Relaxed structures: P63/mmc MoS2(0001) on P3121 AlPO4(0001)

9 cells of MoS2(0001) on 4 of AlPO4(0001), with [1-210] along [11-20]; the film is strained by +2.7% and +2.7% in the plane and −0.9% along its normal. The learned potential PET-MAD placed the film on the substrate, for up to three pairs of terminations. DFT then relaxed up to 6 Å on each side of the interface, with the rest of the substrate held and the rest of the film rigid, and the same atoms of each slab alone.

The interface (24 Al, 36 Mo, 96 O, 24 P and 72 S atoms), relaxed in r2SCAN+rVV10:
252
Lattice="-9.7838 0 0 4.8919 -8.473 0 0 0 60.48" pbc="T T F"
O -2.361 -8.274 7.895
O -4.807 -4.038 7.895
O 2.926 -8.211 8.153
O 0.48 -3.975 8.153
Al 4.187 -7.574 9.237
O -1.262 -5.642 9.247
P -5.176 -4.503 9.218
Al 1.741 -3.338 9.237
O -3.708 -1.406 9.247
P -7.622 -0.267 9.218
O -5.957 -5.863 9.277
P -0.474 -4.415 9.308
O -8.403 -1.627 9.277
P -2.92 -0.179 9.308
O -3.867 -7.634 9.847
O -6.313 -3.398 9.847
O 1.276 -7.395 9.854
O -1.17 -3.158 9.854
O -4.122 -4.649 10.342
O -6.567 -0.412 10.342
O 0.852 -4.548 10.386
O -1.594 -0.312 10.386
Al -3.585 -6.176 11.028
Al -6.031 -1.939 11.028
Al 1.243 -6.166 11.073
Al -1.204 -1.93 11.073
O -2.103 -5.99 11.861
O 2.772 -5.958 11.87
O -4.549 -1.753 11.861
O 0.326 -1.721 11.87
O -4.697 -6.685 12.302
O -7.143 -2.449 12.302
O 0.216 -6.67 12.374
O -2.23 -2.434 12.374
P 3.709 -6.5 12.942
P 1.263 -2.264 12.942
P -1.178 -6.508 12.954
P -3.624 -2.271 12.954
O -1.656 -7.855 13.476
O 3.236 -7.855 13.476
O -4.102 -3.619 13.476
O 0.79 -3.619 13.476
O -6.046 -5.511 14.11
O -1.154 -5.511 14.11
O -8.492 -1.275 14.11
O -3.6 -1.275 14.11
Al -5.081 -4.237 14.779
Al -0.189 -4.237 14.779
Al -7.526 0 14.779
Al -2.635 0 14.779
O -3.6 -7.198 15.448
O 1.292 -7.198 15.448
O -6.046 -2.962 15.448
O -1.154 -2.962 15.448
O -4.102 -4.854 16.081
O 0.79 -4.854 16.081
O -6.548 -0.618 16.081
O -1.656 -0.618 16.081
P -3.573 -6.189 16.593
P 1.319 -6.189 16.593
P -6.019 -1.952 16.593
P -1.127 -1.952 16.593
O -2.153 -5.979 17.104
O 2.739 -5.979 17.104
O -4.599 -1.743 17.104
O 0.293 -1.743 17.104
O -4.434 -6.717 17.737
O 0.458 -6.717 17.737
O -6.88 -2.48 17.737
O -1.988 -2.48 17.737
Al -1.129 -6.518 18.406
Al 3.763 -6.518 18.406
Al -3.575 -2.282 18.406
Al 1.317 -2.282 18.406
O -1.75 -7.992 19.076
O 3.142 -7.992 19.076
O -4.196 -3.755 19.076
O 0.696 -3.755 19.076
O -5.975 -5.362 19.709
O -1.083 -5.362 19.709
O -8.421 -1.125 19.709
O -3.529 -1.125 19.709
P -5.083 -4.237 20.22
P -0.191 -4.237 20.22
P -7.529 0 20.22
P -2.638 0 20.22
O -3.529 -7.348 20.732
O 1.363 -7.348 20.732
O -5.975 -3.111 20.732
O -1.083 -3.111 20.732
O -4.196 -4.718 21.365
O 0.696 -4.718 21.365
O -6.642 -0.481 21.365
O -1.75 -0.481 21.365
Al -3.575 -6.191 22.034
Al 1.317 -6.191 22.034
Al -6.021 -1.955 22.034
Al -1.129 -1.955 22.034
O -1.988 -5.993 22.703
O 2.904 -5.993 22.703
O -4.434 -1.756 22.703
O 0.458 -1.756 22.703
O -4.599 -6.73 23.337
O 0.293 -6.73 23.337
O -7.045 -2.494 23.337
O -2.153 -2.494 23.337
P -1.124 -6.503 23.846
P -5.99 -6.421 23.868
P -3.555 -2.163 23.913
P -8.429 -2.136 23.873
O 0.804 -3.436 24.444
O -1.633 -7.8 24.473
O 3.342 -7.654 24.636
O -4.1 -3.369 24.667
O -5.956 -5.229 24.78
O -1.18 -5.436 24.927
O -3.434 -0.959 24.855
O -8.466 -1.04 24.959
Al -0.358 -4.071 25.498
Al -2.71 -8.204 25.795
Al 2.384 -8.393 25.912
Al -5.296 -4.114 25.873
O -6.256 -2.633 26.123
O -1.485 -3.001 26.285
O -3.269 -6.663 26.505
O 1.672 -7.031 26.791
O 0.684 -4.712 26.767
O -6.565 -5.051 27.218
O -3.993 -4.351 27.244
O -1.441 -0.713 27.157
O -6.821 -0.476 27.22
P -5.916 -1.696 27.281
O -4.394 -1.381 27.262
P 1.856 -5.627 27.372
P -1.36 -2.176 27.582
P -3.19 -5.728 27.74
O -1.719 -5.259 27.995
Al -4.119 -2.865 28.327
O -0.099 -2.694 28.308
Al -0.178 -4.513 28.47
O -5.891 -2.552 28.602
O -2.46 -2.526 28.613
O 1.263 -5.523 28.818
O -3.858 -6.216 28.952
S -0.528 -4.091 31.122
S -3.843 -4.006 31.134
S -5.472 -6.89 31.191
S -2.156 -6.91 31.182
S 1.084 -6.925 31.238
S -7.077 -4.046 31.173
S -8.685 -1.212 31.158
S -5.435 -1.184 31.216
S -2.177 -1.175 31.206
Mo -3.812 -7.811 32.7
Mo -5.45 -4.988 32.684
Mo -2.191 -5.002 32.651
Mo 1.095 -5.009 32.699
Mo -7.071 -2.166 32.709
Mo -0.54 -2.163 32.668
Mo -3.804 -2.15 32.717
Mo -0.55 -7.812 32.769
Mo 2.719 -7.814 32.764
S -5.421 -6.853 34.249
S -2.203 -6.844 34.238
S -7.07 -4.053 34.23
S -3.804 -4.057 34.198
S -0.561 -4.055 34.179
S -8.712 -1.23 34.219
S -2.152 -1.249 34.25
S 1.086 -6.856 34.284
S -5.444 -1.241 34.264
S -3.808 -7.817 37.336
S -0.546 -7.817 37.336
S 2.715 -7.817 37.336
S -5.438 -4.993 37.336
S -2.177 -4.993 37.336
S 1.084 -4.993 37.336
S -7.069 -2.168 37.336
S -3.808 -2.168 37.336
S -0.546 -2.168 37.336
Mo -5.439 -6.876 38.87
Mo -2.177 -6.876 38.87
Mo 1.084 -6.876 38.87
Mo -7.069 -4.052 38.87
Mo -3.808 -4.052 38.87
Mo -0.547 -4.052 38.87
Mo -8.7 -1.227 38.87
Mo -5.439 -1.227 38.87
Mo -2.177 -1.227 38.87
S -3.809 -7.819 40.404
S -0.547 -7.819 40.404
S 2.714 -7.819 40.404
S -5.439 -4.994 40.404
S -2.178 -4.994 40.404
S 1.083 -4.994 40.404
S -7.07 -2.17 40.404
S -3.809 -2.17 40.404
S -0.547 -2.17 40.404
S -5.432 -6.88 43.477
S -2.171 -6.88 43.477
S 1.09 -6.88 43.477
S -7.063 -4.056 43.477
S -3.802 -4.056 43.477
S -0.541 -4.056 43.477
S -8.694 -1.231 43.477
S -5.432 -1.231 43.477
S -2.171 -1.231 43.477
Mo -3.802 -7.82 45.01
Mo -0.541 -7.82 45.01
Mo 2.72 -7.82 45.01
Mo -5.433 -4.996 45.01
Mo -2.172 -4.996 45.01
Mo 1.089 -4.996 45.01
Mo -7.064 -2.172 45.01
Mo -3.803 -2.172 45.01
Mo -0.541 -2.172 45.01
S -5.433 -6.879 46.543
S -2.171 -6.879 46.543
S 1.09 -6.879 46.543
S -7.063 -4.055 46.543
S -3.802 -4.055 46.543
S -0.541 -4.055 46.543
S -8.694 -1.23 46.543
S -5.433 -1.23 46.543
S -2.171 -1.23 46.543
S -3.806 -7.817 49.58
S -0.545 -7.817 49.58
S 2.717 -7.817 49.58
S -5.437 -4.992 49.58
S -2.175 -4.992 49.58
S 1.086 -4.992 49.58
S -7.067 -2.168 49.58
S -3.806 -2.168 49.58
S -0.545 -2.168 49.58
Mo -5.435 -6.877 51.114
Mo -2.174 -6.877 51.114
Mo 1.087 -6.877 51.114
Mo -7.066 -4.052 51.114
Mo -3.804 -4.052 51.114
Mo -0.543 -4.052 51.114
Mo -8.697 -1.228 51.114
Mo -5.435 -1.228 51.114
Mo -2.174 -1.228 51.114
S -3.805 -7.818 52.647
S -0.544 -7.818 52.647
S 2.718 -7.818 52.647
S -5.435 -4.993 52.647
S -2.174 -4.993 52.647
S 1.087 -4.993 52.647
S -7.066 -2.169 52.647
S -3.805 -2.169 52.647
S -0.544 -2.169 52.647

The strained slab of P63/mmc MoS2(0001) alone (36 Mo and 72 S atoms), relaxed in r2SCAN+rVV10:
108
Lattice="-9.7838 0 0 4.8919 -8.473 0 0 0 34.56" pbc="T T F"
S -5.443 -6.882 6.559
S -2.181 -6.882 6.559
S 1.08 -6.882 6.559
S -7.073 -4.058 6.559
S -3.812 -4.058 6.559
S -0.551 -4.058 6.559
S -8.704 -1.233 6.559
S -5.443 -1.234 6.559
S -2.181 -1.234 6.559
Mo -3.812 -7.824 8.087
Mo -0.551 -7.824 8.087
Mo 2.711 -7.824 8.087
Mo -5.443 -4.999 8.087
Mo -2.181 -4.999 8.087
Mo 1.08 -4.999 8.087
Mo -7.073 -2.175 8.087
Mo -3.812 -2.175 8.087
Mo -0.55 -2.175 8.087
S -5.442 -6.882 9.615
S -2.181 -6.882 9.615
S 1.08 -6.882 9.615
S -7.073 -4.058 9.615
S -3.812 -4.058 9.615
S -0.551 -4.058 9.615
S -8.704 -1.234 9.615
S -5.442 -1.234 9.615
S -2.181 -1.234 9.615
S -3.812 -7.827 12.675
S -0.551 -7.827 12.675
S 2.71 -7.827 12.675
S -5.443 -5.002 12.675
S -2.182 -5.002 12.675
S 1.08 -5.002 12.675
S -7.074 -2.178 12.675
S -3.812 -2.178 12.675
S -0.551 -2.178 12.675
Mo -5.443 -6.886 14.209
Mo -2.182 -6.886 14.209
Mo 1.079 -6.886 14.209
Mo -7.074 -4.061 14.209
Mo -3.813 -4.061 14.209
Mo -0.551 -4.061 14.209
Mo -8.705 -1.237 14.209
Mo -5.443 -1.237 14.209
Mo -2.182 -1.237 14.209
S -3.813 -7.828 15.744
S -0.552 -7.828 15.744
S 2.709 -7.828 15.744
S -5.444 -5.004 15.744
S -2.182 -5.004 15.744
S 1.079 -5.004 15.744
S -7.074 -2.179 15.744
S -3.813 -2.179 15.744
S -0.552 -2.179 15.744
S -5.437 -6.889 18.817
S -2.176 -6.889 18.817
S 1.085 -6.889 18.817
S -7.068 -4.065 18.817
S -3.807 -4.065 18.817
S -0.545 -4.065 18.817
S -8.698 -1.241 18.817
S -5.437 -1.241 18.817
S -2.176 -1.241 18.817
Mo -3.807 -7.83 20.35
Mo -0.546 -7.83 20.35
Mo 2.715 -7.83 20.35
Mo -5.438 -5.005 20.35
Mo -2.176 -5.005 20.35
Mo 1.085 -5.005 20.35
Mo -7.068 -2.181 20.35
Mo -3.807 -2.181 20.35
Mo -0.546 -2.181 20.35
S -5.437 -6.889 21.883
S -2.176 -6.889 21.883
S 1.085 -6.889 21.883
S -7.068 -4.064 21.883
S -3.807 -4.064 21.883
S -0.545 -4.064 21.883
S -8.698 -1.24 21.883
S -5.437 -1.24 21.883
S -2.176 -1.24 21.883
S -3.811 -7.826 24.919
S -0.549 -7.826 24.919
S 2.712 -7.826 24.919
S -5.441 -5.002 24.919
S -2.18 -5.002 24.919
S 1.081 -5.002 24.919
S -7.072 -2.178 24.919
S -3.811 -2.178 24.919
S -0.549 -2.178 24.919
Mo -5.44 -6.886 26.453
Mo -2.179 -6.886 26.453
Mo 1.083 -6.886 26.453
Mo -7.07 -4.062 26.453
Mo -3.809 -4.062 26.453
Mo -0.548 -4.062 26.453
Mo -8.701 -1.237 26.453
Mo -5.44 -1.237 26.453
Mo -2.179 -1.237 26.453
S -3.809 -7.827 27.986
S -0.548 -7.827 27.986
S 2.713 -7.827 27.986
S -5.44 -5.003 27.986
S -2.179 -5.003 27.986
S 1.082 -5.003 27.986
S -7.071 -2.179 27.986
S -3.809 -2.179 27.986
S -0.548 -2.179 27.986
